Relaxed structures: Zn0.25Cd0.75Se/Cd0.125Mg0.875Se on InP(001)

Each layer is strained to the substrate's lattice, and an alloy is one quasirandom cell.

A superlattice of the two layers (Cd21Mg20Se48Zn7), relaxed in r2SCAN:
96
Lattice="8.3226 0 0 0 8.3226 0 0 0 36.6163" pbc="T T T"
Cd 0.072 4.179 0.756
Cd 4.088 4.184 0.786
Zn 0.073 8.298 0.778
Cd 4.105 8.302 0.779
Se 6.358 8.301 2.154
Se 6.246 4.184 2.261
Se 1.981 8.309 2.379
Se 2.072 4.171 2.488
Zn 2.056 2.055 3.787
Cd 6.25 2.051 3.772
Zn 2.057 6.265 3.811
Cd 6.255 6.277 3.844
Se 4.047 2.068 5.231
Se 0.102 2.079 5.259
Se 0.122 6.243 5.317
Se 4.033 6.25 5.286
Cd 0.06 0.025 6.898
Cd 4.096 0.021 6.893
Cd 0.053 4.135 6.904
Cd 4.09 4.134 6.895
Se 6.241 0.001 8.422
Se 6.24 4.163 8.449
Se 2.076 0.107 8.585
Se 2.063 4.038 8.612
Zn 2.055 2.053 10.071
Cd 6.274 2.067 10.067
Cd 2.06 6.247 10.057
Cd 6.284 6.26 10.063
Se 4.044 2.07 11.494
Se 0.122 1.968 11.608
Se 4.162 6.242 11.615
Se 0.022 6.353 11.725
Cd 0.07 4.126 13.147
Cd 4.068 4.118 13.147
Zn 0.073 0.029 13.159
Cd 4.087 0.032 13.173
Se 6.353 0.039 14.531
Se 6.227 4.139 14.627
Se 1.97 0.017 14.773
Se 2.074 4.15 14.87
Cd 6.237 6.279 16.144
Zn 2.055 2.061 16.206
Cd 6.239 2.059 16.214
Zn 2.055 6.267 16.168
Se 0.096 6.195 17.638
Se 4.041 6.269 17.634
Se 0.101 2.127 17.687
Se 4.036 2.064 17.68
Mg 4.098 4.181 19.138
Mg 0.044 4.178 19.206
Cd 0.05 8.305 19.214
Mg 4.098 8.313 19.173
Se 6.218 4.227 20.601
Se 2.089 4.173 20.739
Se 6.172 8.266 20.671
Se 2.145 8.319 20.813
Mg 2.082 2.103 22.247
Cd 6.226 2.105 22.197
Mg 6.231 6.227 22.214
Mg 2.085 6.226 22.271
Se 4.176 6.239 23.748
Se 8.303 6.242 23.733
Se 0.033 2.086 23.775
Se 4.114 2.088 23.791
Mg 4.165 4.175 25.256
Mg 8.32 4.175 25.255
Mg 4.163 8.314 25.256
Mg 8.32 8.314 25.255
Se 2.087 4.168 26.743
Se 6.238 4.164 26.746
Se 6.239 0.001 26.76
Se 2.083 8.321 26.757
Mg 2.103 2.091 28.247
Mg 6.228 2.09 28.25
Mg 2.103 6.237 28.248
Mg 6.228 6.236 28.25
Se 0.004 2.145 29.709
Se 0.007 6.175 29.7
Se 4.167 2.099 29.779
Se 4.164 6.23 29.773
Cd 0.011 8.317 31.242
Mg 4.169 0 31.251
Mg 0.009 4.164 31.277
Mg 4.168 4.167 31.312
Se 2.141 0.002 32.8
Se 2.067 4.161 32.802
Se 6.273 4.217 32.795
Se 6.202 8.266 32.794
Mg 2.067 2.071 34.289
Mg 2.073 6.252 34.29
Cd 6.285 2.072 34.359
Mg 6.284 6.252 34.362
Se 4.091 2.088 35.819
Se 4.149 6.236 35.756
Se 0.098 1.964 35.924
Se 0.05 6.355 35.863
